Relaxed structures from a DFT study of interstitial H near the interface of Si3N4 on the polar faces of GaN

They can include metastable forms and reference structures, such as a clean host or a free molecule. Learned potentials proposed many of the starting structures, and made any amorphous part.

A periodic cell (Ga75H22N146Si50, charge -1), relaxed in r2SCAN:
293
Lattice="11.4786 0 0 -0.4415 11.4701 0 -0.2932 -0.2245 23.9293" pbc="T T T"
H 7.217 10.353 0.028
N 10.18 1.254 0.456
N 0.042 6.646 0.54
N 9.195 4.423 0.689
N 7.014 1.984 0.817
N 0.775 3.589 0.847
N 6.143 4.998 0.762
N 2.186 8.878 0.832
N 10.558 9.656 0.784
N 4.347 11.109 0.801
N 1.708 0.461 0.883
N 3.858 2.735 0.851
N 3.069 5.793 0.872
N 8.318 7.374 0.922
N 5.281 8.095 0.891
N 7.439 10.425 1.015
Ga 8.761 2.515 1.248
Ga 10.149 7.86 1.338
Ga 9.251 10.993 1.309
Ga 0.417 1.703 1.366
Ga 5.707 3.19 1.407
Ga 10.962 4.896 1.417
Ga 4.767 6.279 1.407
Ga 1.795 7.052 1.351
Ga 0.86 10.203 1.374
Ga 6.555 0.292 1.466
Ga 3.406 0.917 1.452
Ga 2.596 4.1 1.465
Ga 7.857 5.579 1.452
Ga 7.015 8.637 1.548
Ga 3.935 9.359 1.486
N 0.365 1.759 3.347
N 8.809 2.52 3.276
N 10.977 4.849 3.341
N 1.702 7.105 3.346
N 10.116 7.862 3.307
N 9.233 10.952 3.298
N 6.549 0.212 3.418
N 3.492 0.962 3.412
N 5.666 3.276 3.373
N 2.58 4.017 3.411
N 7.885 5.565 3.377
N 4.826 6.332 3.382
N 3.921 9.377 3.411
N 0.826 10.136 3.361
N 7.013 8.627 3.458
Ga 1.694 0.464 3.977
Ga 10.102 1.25 3.992
Ga 7.025 2.013 3.96
Ga 3.912 2.748 4.027
Ga 0.812 3.525 3.998
Ga 9.221 4.282 3.979
Ga 6.112 5.045 4.016
Ga 3.033 5.822 3.975
Ga -0.042 6.618 4.011
Ga 8.362 7.35 4.01
Ga 2.132 8.876 4.015
Ga 10.543 9.661 3.97
Ga 7.471 10.44 4.005
Ga 5.24 8.098 4.052
Ga 4.356 11.169 4.057
N 7.013 1.997 5.934
N 9.22 4.284 5.933
N 3.027 5.816 5.944
N 10.535 9.656 5.934
N 1.694 0.466 5.958
N 10.099 1.231 5.959
N 3.907 2.752 5.98
N 0.815 3.52 5.955
N 6.12 5.043 5.96
N -0.061 6.593 5.961
N 8.349 7.354 5.954
N 5.232 8.105 5.989
N 2.136 8.884 5.968
N 7.461 10.422 5.96
N 4.349 11.167 6.002
Ga 6.566 0.216 6.597
Ga 3.45 0.974 6.62
Ga 0.386 1.739 6.621
Ga 8.769 2.501 6.585
Ga 5.678 3.253 6.59
Ga 2.582 4.034 6.598
Ga 10.985 4.798 6.588
Ga 7.889 5.562 6.56
Ga 4.788 6.309 6.596
Ga 1.718 7.095 6.591
Ga 10.108 7.888 6.599
Ga 7.009 8.633 6.574
Ga 3.899 9.379 6.61
Ga 0.814 10.16 6.617
Ga 9.222 10.918 6.61
N 8.76 2.499 8.537
N 5.667 3.241 8.541
N 10.994 4.795 8.54
N 7.879 5.569 8.497
N 4.787 6.292 8.543
N 1.718 7.093 8.534
N 10.11 7.909 8.549
N 6.995 8.631 8.518
N 3.891 9.36 8.55
N 6.548 0.197 8.559
N 3.446 0.97 8.577
N 0.39 1.731 8.596
N 2.578 4.023 8.557
N 0.817 10.152 8.591
N 9.216 10.911 8.571
Ga 9.206 4.304 9.122
Ga -0.053 6.605 9.138
Ga 8.334 7.358 9.118
Ga 5.231 8.086 9.14
Ga 10.087 1.229 9.195
Ga 6.992 1.982 9.187
Ga 3.897 2.754 9.218
Ga 0.835 3.517 9.241
Ga 6.127 5.02 9.155
Ga 3.013 5.804 9.2
Ga 2.133 8.864 9.226
Ga 7.444 10.4 9.189
Ga 4.318 11.144 9.177
Ga 1.707 0.444 9.286
Ga 10.547 9.683 9.289
N 9.195 4.337 11.041
N 8.338 7.375 11.03
N 10.059 1.237 11.134
N 6.136 4.982 11.103
N 3 5.8 11.145
N -0.063 6.633 11.055
N 5.236 8.045 11.074
N 4.272 11.091 11.111
N 6.987 1.958 11.152
N 3.892 2.756 11.171
N 0.825 3.524 11.236
N 2.139 8.833 11.182
N 7.425 10.391 11.156
N 1.712 0.423 11.266
N 10.551 9.741 11.321
Ga 10.956 4.864 11.649
Ga 6.471 0.153 11.717
Ga 8.768 2.561 11.689
Ga 7.867 5.617 11.707
Ga 4.793 6.248 11.707
Ga 10.085 7.894 11.731
Ga 6.988 8.583 11.701
Ga 5.663 3.215 11.781
Ga 1.671 7.05 11.822
Ga 3.925 9.28 11.761
Ga 3.484 0.961 11.867
Ga 0.347 1.708 11.853
Ga 2.599 4.05 11.93
Ga 9.121 10.996 11.878
Ga 0.926 10.1 12.03
H 3.74 1.109 13.442
H 0.205 1.514 13.388
N 6.096 -0.014 13.546
N 8.93 2.939 13.536
N 10.783 5.184 13.574
N 8.068 5.755 13.618
N 5.003 6.089 13.6
N 9.978 7.801 13.623
N 6.963 8.263 13.583
N 1.39 7.116 13.738
N 4.043 8.668 13.745
N 2.945 4.261 13.801
N 9.021 -0.027 13.928
N 5.572 3.124 13.867
H -0.025 4.522 14
N 1.563 9.799 13.972
H 6.544 3.373 14.09
Si 9.14 4.557 14.074
Si 8.377 7.397 14.138
H 4.246 9.601 14.137
Si 5.475 7.599 14.2
Si -0.231 6.821 14.257
H 0.445 2.652 14.447
Si 4.548 4.639 14.363
Si 2.369 8.319 14.505
H 9.323 10.953 14.482
Si 5.595 1.315 14.584
Si 6.952 11.156 14.62
Si 8.829 1.701 14.699
N 0.546 3.394 15.144
N 7.254 1.358 15.272
Si 2.17 3.892 15.274
Si 0.903 10.577 15.279
N 1.529 0.788 15.503
N 9.194 4.312 15.739
N 10.68 10.63 15.667
N 8.428 7.811 15.838
N 4.648 0.447 15.9
N 10.096 1.827 15.873
N 3.357 2.724 15.857
N 5.658 7.641 15.907
N 6.57 10.152 15.92
N -0.403 6.759 15.995
N 4.699 4.82 16.091
Si 10.606 3.445 16.169
N 2.777 8.029 16.187
Si -0.109 0.792 16.261
Si 3.014 1.161 16.294
H 9.03 5.096 16.357
N 1.951 5.239 16.398
Si 7.014 8.563 16.44
Si 9.779 7.554 16.861
Si 4.338 7.926 16.908
N 1.283 10.008 16.936
Si 5.251 10.85 16.924
Si 4.53 3.329 16.986
H 6.432 2.066 17.07
Si 0.497 5.741 17.146
Si 3.44 5.379 17.218
Si -0.372 10.198 17.314
N 4.229 9.569 17.548
N 11.072 4.192 17.606
N 5.7 2.366 17.717
Si 2.488 9.166 17.718
H 6.813 6.023 17.843
N 10.228 8.902 17.848
N 2.607 1.322 17.946
N -0.161 0.337 17.96
N 6.825 0.116 18.148
N 9.398 6.409 18.069
N 4.058 6.686 18.109
N 7.068 8.752 18.148
N 3.491 3.98 18.208
H 2.126 0.556 18.398
N 0.609 6.75 18.566
H 8.718 2.124 18.781
Si 7.935 5.971 18.794
Si 7.338 10.362 18.857
Si 2.689 2.698 18.964
N 9.667 2.189 19.137
Si 10.074 3.865 19.055
Si 5.9 1.278 19.154
N 8.366 4.41 19.343
Si 10.39 0.65 19.411
Si 10.576 6.503 19.353
N 2.127 8.832 19.445
N 8.928 10.684 19.437
Si 10.03 9.278 19.53
Si 6.507 8.105 19.721
Si 4.279 6.277 19.838
Si 1.607 7.266 19.941
N 5.025 -0.055 19.959
N 1.317 3.01 19.989
N 3.836 2.25 20.135
N 10.944 4.969 20.065
N 5.429 4.887 20.174
N 7.509 6.842 20.246
N -0.105 9.994 20.222
N 2.56 5.847 20.277
N 9.892 7.768 20.277
N 4.915 7.905 20.291
N 6.665 9.736 20.32
N 6.419 2.471 20.37
Si 7.117 4.037 20.439
N 2.15 0.293 20.581
Si 1.141 4.645 20.612
Si 3.787 0.663 20.838
Si 4.902 3.343 20.76
Si 4.849 9.768 20.827
Si 1.606 10.026 20.872
H -0.508 10.626 20.92
Si 1.151 1.573 21.087
N 10.999 0.941 21.154
N 0.667 7.352 21.528
Si 8.715 7.368 21.452
H 0.101 8.196 21.465
N 3.306 9.949 21.679
Si 7.327 10.097 21.913
N 8.415 0.29 22.143
N 7.374 4.303 22.18
H 1.031 9.802 22.248
N 0.786 4.837 22.325
N 8.26 8.742 22.316
N 4.525 3.648 22.418
N 9.557 6.026 22.358
N 5.647 10.184 22.446
H 7.6 0.812 22.485
N 4.13 0.957 22.507
Si 9.838 1.27 22.488
N 10.138 3.048 22.535
N 1.692 2.309 22.565
H 5.512 6.134 22.564
Si -0.16 6.239 22.638
Si 8.981 4.401 22.835
Si 5.797 4.732 22.935
Si 4.148 10.848 22.972
Si 3.449 2.41 23.054
Si 0.4 3.363 23.05
H 1.926 8.69 23.737
H 10.209 9.418 23.691
H 7.976 7.308 23.839
H 5.023 7.928 23.8

A periodic cell (Ga75H22N146Si50, charge +2, net moment 1 μB), relaxed in r2SCAN:
293
Lattice="11.4786 0 0 -0.4415 11.4701 0 -0.2932 -0.2245 23.9293" pbc="T T T"
H 7.239 10.247 0.015
N 10.176 1.194 0.465
N 9.167 4.338 0.709
N -0.033 6.519 0.747
N 4.306 11.046 0.745
N 1.689 0.388 0.822
N 6.992 1.923 0.784
N 3.856 2.688 0.834
N 6.138 4.948 0.774
N 3.037 5.744 0.845
N 10.531 9.579 0.82
N 0.768 3.518 0.908
N 5.255 8.043 0.893
N 2.148 8.8 0.857
N 8.296 7.317 0.958
N 7.417 10.361 1.002
Ga 8.725 2.442 1.289
Ga 9.23 10.927 1.342
Ga 6.53 0.232 1.45
Ga 3.377 0.863 1.445
Ga 0.413 1.615 1.408
Ga 5.705 3.132 1.43
Ga 4.736 6.23 1.424
Ga 1.775 6.982 1.442
Ga 0.836 10.144 1.405
Ga 2.605 4.053 1.502
Ga 10.916 4.78 1.527
Ga 7.844 5.522 1.499
Ga 10.104 7.812 1.457
Ga 3.906 9.305 1.492
Ga 6.984 8.579 1.576
N 8.792 2.472 3.288
N 9.215 10.911 3.311
N 6.53 0.168 3.397
N 3.474 0.921 3.393
N 0.359 1.704 3.363
N 5.657 3.233 3.376
N 2.574 3.975 3.429
N 10.956 4.781 3.417
N 7.874 5.519 3.406
N 4.806 6.288 3.385
N 1.69 7.054 3.396
N 10.095 7.821 3.381
N 3.904 9.339 3.408
N 0.811 10.096 3.372
N 6.995 8.585 3.473
Ga 1.69 0.418 4.009
Ga 10.089 1.207 4.015
Ga 7.007 1.963 3.979
Ga 3.905 2.702 4.041
Ga 0.81 3.47 4.038
Ga 9.194 4.23 4.033
Ga 6.095 5.004 4.037
Ga 3.027 5.777 4.023
Ga 2.12 8.839 4.041
Ga 10.529 9.63 4.01
Ga 7.45 10.401 4.02
Ga -0.058 6.567 4.06
Ga 8.335 7.309 4.056
Ga 5.22 8.059 4.066
Ga 4.342 11.131 4.059
N 7.005 1.971 5.941
N 1.691 0.442 5.971
N 10.092 1.21 5.97
N 3.904 2.726 5.986
N 0.813 3.492 5.98
N 9.207 4.258 5.968
N 6.111 5.019 5.973
N 3.023 5.788 5.972
N -0.068 6.566 5.994
N 8.336 7.329 5.984
N 5.223 8.08 5.995
N 2.129 8.862 5.982
N 10.529 9.637 5.958
N 7.451 10.4 5.965
N 4.342 11.145 6
Ga 6.557 0.194 6.607
Ga 3.449 0.952 6.629
Ga 0.381 1.713 6.639
Ga 8.759 2.474 6.605
Ga 5.673 3.231 6.604
Ga 2.581 4.006 6.62
Ga 10.979 4.77 6.612
Ga 7.877 5.54 6.588
Ga 4.785 6.288 6.616
Ga 1.713 7.073 6.609
Ga 10.099 7.866 6.616
Ga 6.997 8.614 6.588
Ga 3.895 9.358 6.619
Ga 0.811 10.139 6.635
Ga 9.212 10.899 6.622
N 7.877 5.567 8.52
N 1.721 7.087 8.546
N 6.995 8.628 8.528
N 6.548 0.195 8.567
N 3.449 0.968 8.581
N 0.392 1.725 8.607
N 8.758 2.495 8.552
N 5.669 3.239 8.553
N 2.582 4.017 8.574
N 10.994 4.788 8.559
N 4.791 6.29 8.559
N 10.108 7.904 8.561
N 3.897 9.355 8.557
N 0.821 10.152 8.603
N 9.213 10.91 8.576
Ga 9.204 4.301 9.131
Ga -0.052 6.603 9.138
Ga 8.333 7.359 9.127
Ga 5.238 8.082 9.148
Ga 10.088 1.228 9.195
Ga 6.992 1.98 9.194
Ga 3.903 2.75 9.22
Ga 0.836 3.512 9.245
Ga 6.126 5.019 9.168
Ga 3.018 5.802 9.203
Ga 2.139 8.86 9.218
Ga 7.444 10.396 9.187
Ga 4.319 11.142 9.17
Ga 1.712 0.448 9.285
Ga 10.546 9.682 9.278
N 8.345 7.397 11.045
N 10.067 1.257 11.132
N 9.198 4.356 11.055
N 6.14 5.003 11.122
N -0.055 6.652 11.059
N 5.254 8.057 11.089
N 4.277 11.107 11.108
N 6.993 1.974 11.166
N 3.906 2.769 11.179
N 0.832 3.539 11.246
N 3.013 5.815 11.151
N 2.154 8.846 11.174
N 7.433 10.403 11.156
N 1.731 0.453 11.277
N 10.559 9.759 11.307
Ga 10.964 4.882 11.634
Ga 6.481 0.165 11.695
Ga 8.777 2.577 11.685
Ga 7.872 5.641 11.704
Ga 4.799 6.267 11.717
Ga 10.096 7.917 11.719
Ga 7.002 8.604 11.712
Ga 3.94 9.298 11.732
Ga 3.508 0.981 11.848
Ga 0.349 1.726 11.849
Ga 5.676 3.24 11.78
Ga 1.682 7.066 11.798
Ga 9.133 11.014 11.847
Ga 2.61 4.064 11.905
Ga 0.928 10.124 11.971
H 0.181 1.525 13.385
N 6.088 -0.023 13.523
H 3.889 1.184 13.462
N 8.948 2.973 13.54
N 10.792 5.232 13.567
N 8.078 5.805 13.624
N 5.007 6.127 13.63
N 10.005 7.854 13.625
N 6.989 8.307 13.622
N 1.412 7.167 13.728
N 4.072 8.711 13.745
N 2.964 4.277 13.784
N 9.023 0.018 13.903
N 5.578 3.173 13.884
N 1.567 9.873 13.914
H -0.016 4.564 13.976
Si 9.146 4.598 14.049
H 6.552 3.407 14.112
Si 8.415 7.436 14.141
H 4.289 9.66 14.092
Si -0.209 6.862 14.229
Si 5.501 7.63 14.206
H 0.414 2.675 14.394
Si 4.556 4.669 14.368
Si 2.382 8.399 14.429
Si 5.548 1.333 14.51
H 9.314 10.99 14.457
Si 6.959 11.191 14.569
Si 8.809 1.726 14.68
N 0.527 3.409 15.105
N 7.225 1.381 15.236
Si 2.159 3.89 15.213
Si 0.874 10.684 15.173
N 1.495 0.889 15.457
N 9.186 4.354 15.722
N 10.662 10.672 15.671
N 4.653 0.491 15.893
N 10.057 1.843 15.9
N 3.356 2.774 15.866
N 8.502 7.86 15.866
N 6.629 10.197 15.895
N -0.373 6.788 15.988
N 5.709 7.652 15.952
Si 10.583 3.457 16.109
N 4.686 4.883 16.14
N 2.798 8.148 16.14
Si -0.12 0.842 16.262
Si 3 1.206 16.27
N 1.935 5.248 16.321
H 9.058 5.168 16.305
Si 7.08 8.622 16.425
N 1.329 10.183 16.806
Si 9.861 7.61 16.884
Si 4.354 8.008 16.85
Si 5.349 10.94 16.862
H 6.385 2.122 17.01
Si 4.502 3.37 17.011
Si 0.478 5.686 17.06
Si 3.381 5.389 17.182
Si -0.314 10.241 17.28
Si 2.595 9.395 17.452
N 4.329 9.653 17.465
N 11.046 4.176 17.57
N 5.679 2.388 17.707
H 6.896 6.21 17.834
N 2.567 1.392 17.929
N -0.118 0.352 17.992
N 10.465 8.89 17.958
N 6.954 0.187 18.136
N 9.52 6.476 18.121
N 7.223 8.848 18.125
N 3.431 4.047 18.238
N 3.772 6.789 18.17
H 2.013 0.651 18.332
N 0.788 6.559 18.552
H 8.713 2.015 18.685
Si 8.018 6.04 18.775
Si 7.491 10.436 18.843
Si 9.937 3.85 18.918
Si 2.599 2.759 18.956
Si 5.98 1.301 19.102
N 9.613 2.171 19.139
N 2.204 8.964 19.119
N 8.273 4.409 19.204
Si 2.232 7.252 19.162
Si 10.425 0.682 19.439
Si 10.728 6.507 19.364
N 9.099 10.642 19.5
Si 6.712 8.233 19.686
Si 10.257 9.274 19.665
N 5.028 0.002 19.897
Si 4.536 6.4 19.937
N 1.149 2.93 19.972
N 10.717 4.932 20.043
N 3.71 2.379 20.181
N 5.501 4.951 20.151
N 7.673 6.937 20.223
N 5.112 8.008 20.172
N 6.358 2.504 20.329
N 6.751 9.863 20.288
Si 7.122 4.035 20.405
N 10.162 7.712 20.425
N 2.202 0.291 20.506
N 2.881 6.325 20.471
Si 1.822 10.021 20.513
N 0.1 9.861 20.586
Si 4.872 3.413 20.732
Si 4.902 9.819 20.748
Si 3.817 0.781 20.77
Si 0.581 4.312 20.765
Si 1.161 1.5 21.119
H -0.256 10.665 21.118
N 11.023 0.876 21.178
H 2.62 6.501 21.436
Si 8.812 7.375 21.506
N 3.244 9.839 21.581
Si 7.345 10.135 21.91
N 8.396 0.316 22.148
N 7.377 4.258 22.148
N 0.498 7.49 22.127
H 0.137 8.438 22.192
N 8.319 8.79 22.269
N 4.53 3.66 22.399
N 0.654 4.828 22.377
N 5.603 10.169 22.366
H 7.599 0.833 22.541
N 4.116 0.928 22.451
Si 9.84 1.218 22.547
N 10.16 3.001 22.531
N 9.489 5.986 22.455
N 1.696 2.309 22.551
H 5.556 6.099 22.571
Si 8.947 4.337 22.88
Si -0.317 6.213 22.926
Si 4.101 10.807 22.929
Si 3.469 2.397 23.047
Si 5.818 4.693 22.968
Si 0.39 3.298 23.145
H 10.137 9.318 23.731
H 5.008 7.872 23.803
H 1.904 8.555 23.765
H 7.978 7.208 23.875

A periodic cell (Ga75H22N146Si50, charge +2, net moment 1 μB), relaxed in r2SCAN:
293
Lattice="11.4786 0 0 -0.4415 11.4701 0 -0.2932 -0.2245 23.9293" pbc="T T T"
H 7.214 10.274 0.011
N 10.162 1.205 0.446
N 9.169 4.351 0.714
N 1.677 0.393 0.832
N 6.979 1.935 0.785
N 3.845 2.69 0.836
N 6.126 4.955 0.778
N -0.049 6.508 0.766
N 10.524 9.582 0.822
N 4.295 11.054 0.752
N 0.757 3.525 0.861
N 8.28 7.323 0.945
N 5.247 8.057 0.884
N 2.144 8.82 0.914
N 7.406 10.376 0.998
N 3.019 5.752 1.053
Ga 8.721 2.45 1.268
Ga 9.223 10.938 1.321
Ga 6.52 0.244 1.448
Ga 3.365 0.855 1.449
Ga 0.392 1.628 1.374
Ga 5.696 3.134 1.432
Ga 4.82 6.258 1.443
Ga 10.086 7.814 1.444
Ga 0.815 10.16 1.425
Ga 2.545 3.953 1.517
Ga 10.911 4.773 1.524
Ga 7.851 5.526 1.492
Ga 1.675 7.056 1.491
Ga 3.9 9.321 1.501
Ga 6.988 8.597 1.566
N 0.348 1.713 3.345
N 8.78 2.475 3.278
N 9.204 10.913 3.299
N 6.518 0.172 3.395
N 3.462 0.925 3.396
N 5.644 3.236 3.377
N 2.559 3.981 3.427
N 10.946 4.779 3.417
N 7.86 5.524 3.402
N 4.785 6.289 3.38
N 1.68 7.052 3.418
N 10.082 7.823 3.375
N 3.895 9.344 3.416
N 0.796 10.101 3.388
N 6.983 8.587 3.464
Ga 1.672 0.428 4.009
Ga 10.078 1.21 4.005
Ga 7.002 1.965 3.977
Ga 3.901 2.698 4.048
Ga 0.784 3.467 4.046
Ga 9.181 4.228 4.028
Ga 6.091 4.999 4.04
Ga 3.012 5.774 4.047
Ga 10.511 9.633 4.011
Ga 7.441 10.407 4.016
Ga -0.087 6.563 4.069
Ga 8.323 7.313 4.054
Ga 5.212 8.074 4.071
Ga 2.112 8.856 4.053
Ga 4.334 11.138 4.065
N 6.994 1.972 5.937
N 1.679 0.444 5.969
N 10.081 1.21 5.962
N 3.891 2.728 5.984
N 0.803 3.491 5.981
N 9.195 4.257 5.963
N 6.098 5.02 5.968
N 3.012 5.785 5.977
N -0.081 6.565 5.995
N 8.323 7.33 5.979
N 5.212 8.077 5.993
N 2.118 8.861 5.986
N 10.514 9.637 5.957
N 7.439 10.4 5.96
N 4.331 11.146 6.001
Ga 6.547 0.195 6.61
Ga 3.436 0.949 6.634
Ga 0.367 1.711 6.643
Ga 8.749 2.473 6.605
Ga 5.663 3.229 6.606
Ga 2.568 4.001 6.63
Ga 10.965 4.769 6.616
Ga 7.867 5.54 6.587
Ga 4.777 6.288 6.624
Ga 1.699 7.074 6.616
Ga 10.085 7.868 6.62
Ga 6.988 8.616 6.59
Ga 3.885 9.359 6.623
Ga 0.796 10.141 6.636
Ga 9.199 10.901 6.622
N 8.747 2.491 8.548
N 5.659 3.235 8.55
N 7.865 5.562 8.514
N 1.708 7.084 8.545
N 6.984 8.626 8.525
N 6.537 0.192 8.565
N 3.438 0.964 8.58
N 0.378 1.722 8.605
N 2.57 4.012 8.574
N 10.982 4.784 8.557
N 4.781 6.286 8.558
N 10.095 7.902 8.56
N 3.886 9.353 8.555
N 0.808 10.149 8.598
N 9.201 10.908 8.574
Ga 9.191 4.296 9.135
Ga -0.066 6.599 9.141
Ga 8.319 7.354 9.127
Ga 5.227 8.081 9.149
Ga 10.075 1.225 9.202
Ga 6.983 1.976 9.197
Ga 3.893 2.744 9.224
Ga 6.117 5.014 9.171
Ga 3.006 5.798 9.205
Ga 2.126 8.858 9.219
Ga 7.433 10.395 9.193
Ga 4.309 11.14 9.177
Ga 1.7 0.444 9.288
Ga 0.823 3.508 9.25
Ga 10.534 9.681 9.28
N 8.329 7.385 11.04
N 10.056 1.252 11.136
N 9.186 4.348 11.054
N 6.13 4.993 11.119
N 3.001 5.809 11.145
N -0.069 6.644 11.055
N 5.241 8.052 11.082
N 4.27 11.102 11.111
N 6.986 1.968 11.164
N 3.895 2.76 11.174
N 0.821 3.533 11.243
N 2.142 8.842 11.168
N 7.423 10.399 11.159
N 1.716 0.446 11.268
N 10.546 9.755 11.302
Ga 10.952 4.873 11.638
Ga 6.47 0.161 11.706
Ga 8.767 2.572 11.697
Ga 7.862 5.631 11.714
Ga 4.788 6.261 11.709
Ga 10.079 7.912 11.711
Ga 6.99 8.597 11.709
Ga 3.927 9.293 11.733
Ga 5.664 3.227 11.778
Ga 1.67 7.061 11.793
Ga 3.49 0.972 11.863
Ga 0.341 1.72 11.852
Ga 2.602 4.056 11.904
Ga 9.122 11.01 11.859
Ga 0.917 10.119 11.972
H 0.182 1.524 13.388
N 6.096 -0.008 13.538
H 3.813 1.15 13.452
N 8.942 2.967 13.55
N 10.783 5.221 13.563
N 8.07 5.791 13.632
N 4.999 6.12 13.612
N 9.982 7.85 13.609
N 6.975 8.298 13.611
N 1.395 7.166 13.715
N 4.059 8.706 13.733
N 2.964 4.265 13.775
N 9.029 0.012 13.912
N 5.585 3.158 13.877
N 1.559 9.871 13.906
H -0.022 4.563 13.985
H 6.56 3.402 14.09
Si 9.143 4.59 14.071
Si 8.398 7.429 14.14
H 4.275 9.65 14.093
Si -0.23 6.861 14.21
Si 5.487 7.623 14.196
H 0.4 2.685 14.412
Si 4.559 4.66 14.355
Si 2.367 8.394 14.423
Si 5.588 1.339 14.547
H 9.326 10.988 14.464
Si 6.968 11.18 14.586
Si 8.824 1.723 14.697
N 0.528 3.413 15.123
Si 2.167 3.882 15.213
Si 0.879 10.686 15.171
N 7.247 1.374 15.264
N 1.513 0.888 15.462
N 10.665 10.688 15.646
N 9.193 4.35 15.744
N 4.669 0.496 15.904
N 10.068 1.849 15.917
N 3.387 2.776 15.854
N -0.403 6.78 15.948
N 5.689 7.643 15.936
N 8.479 7.85 15.861
N 6.63 10.182 15.908
N 4.715 4.883 16.113
N 2.789 8.151 16.126
Si 10.59 3.464 16.156
Si -0.105 0.847 16.265
Si 3.016 1.214 16.27
H 9.039 5.149 16.341
N 1.954 5.253 16.304
Si 7.057 8.597 16.436
Si 4.341 8.006 16.841
N 1.309 10.164 16.806
Si 9.841 7.595 16.872
Si 5.348 10.928 16.879
H 6.445 2.112 17.041
Si 4.555 3.371 16.992
Si 0.481 5.708 17.018
Si 3.404 5.381 17.155
Si -0.34 10.232 17.255
Si 2.579 9.384 17.457
N 4.312 9.647 17.464
N -0.382 4.201 17.592
N 5.725 2.392 17.718
N 2.566 1.409 17.918
H 6.92 6.063 17.88
N 10.4 8.911 17.925
N -0.126 0.334 17.987
N 9.514 6.462 18.108
N 3.758 6.787 18.146
N 7.146 8.785 18.145
N 6.932 0.149 18.159
N 3.502 4.05 18.211
H 1.985 0.685 18.314
N 0.735 6.708 18.407
H 8.87 2.174 18.614
Si 8.053 6.01 18.826
Si 7.445 10.378 18.868
Si 2.685 2.769 18.951
Si 5.976 1.292 19.128
Si 10.162 3.908 19.079
Si 2.192 7.211 19.087
N 2.214 8.94 19.137
N 9.725 2.226 19.167
Si 10.743 6.563 19.335
Si 10.42 0.684 19.432
N 8.452 4.444 19.381
N 9.058 10.65 19.509
Si 10.219 9.285 19.641
Si 6.607 8.138 19.709
N 5.041 -0.049 19.926
N 1.36 3.097 20.033
Si 4.38 6.262 19.964
N 3.874 2.311 20.086
N -0.434 5.05 20.073
N 5.484 4.91 20.181
N 4.993 7.899 20.237
N 2.586 6.025 20.326
N 7.629 6.904 20.257
N 6.701 9.769 20.307
N 6.458 2.481 20.362
N 10.107 7.749 20.37
N 2.196 0.33 20.484
Si 7.206 4.018 20.456
Si 1.804 10.052 20.489
N 0.088 9.862 20.572
Si 1.175 4.751 20.69
Si 3.827 0.751 20.763
Si 4.953 3.358 20.753
Si 4.863 9.77 20.773
N 11.049 0.923 21.149
Si 1.181 1.605 21.066
H -0.255 10.665 21.116
Si 8.819 7.387 21.481
N 3.204 9.844 21.595
H 0.206 8.351 21.895
Si 7.334 10.105 21.91
H 1.534 7.353 21.988
N 8.403 0.299 22.125
N 7.39 4.28 22.194
N 8.315 8.777 22.295
N 4.537 3.633 22.408
N 0.804 4.892 22.422
N 9.552 6.012 22.446
N 0.631 7.575 22.392
N 5.581 10.14 22.388
H 7.599 0.835 22.472
N 4.112 0.921 22.45
Si 9.847 1.246 22.507
N 10.162 3.035 22.529
N 1.71 2.311 22.556
H 5.522 6.096 22.585
Si 8.984 4.368 22.881
Si -0.243 6.218 22.923
Si 4.082 10.801 22.932
Si 3.456 2.378 23.042
Si 5.82 4.694 22.96
Si 0.406 3.354 23.065
H 10.162 9.321 23.73
H 5.006 7.895 23.795
H 1.791 8.549 23.823
H 7.971 7.227 23.86
